Relaxed structures from a DFT study of Ta3O8 (Pmma)

They can include metastable forms and reference structures, such as a clean host or a free molecule. Learned potentials proposed many of the starting structures, and made any amorphous part.

A crystal (Ta3O8), relaxed in rev-vdW-DF2:
{"group": "Pmma", "cell": {"a": 16.92, "b": 3.9, "c": 9.072}, "sites": [["O", "2a", 0, 0, 0], ["O", "2e", 0.25, 0, 0.4632], ["O", "2f", 0.25, 0.5, 0.048], ["O", "2f", 0.25, 0.5, 0.6976], ["O", "4i", 0.0218, 0, 0.3331], ["O", "4i", 0.1323, 0, 0.6255], ["O", "4i", 0.1673, 0, 0.2014], ["O", "4i", 0.175, 0, 0.8799], ["O", "4j", 0.0632, 0.5, 0.8227], ["O", "4j", 0.1281, 0.5, 0.4148], ["Ta", "2e", 0.25, 0, 0.0587], ["Ta", "2e", 0.25, 0, 0.6914], ["Ta", "4i", 0.0593, 0, 0.8154], ["Ta", "4i", 0.1296, 0, 0.401]]}
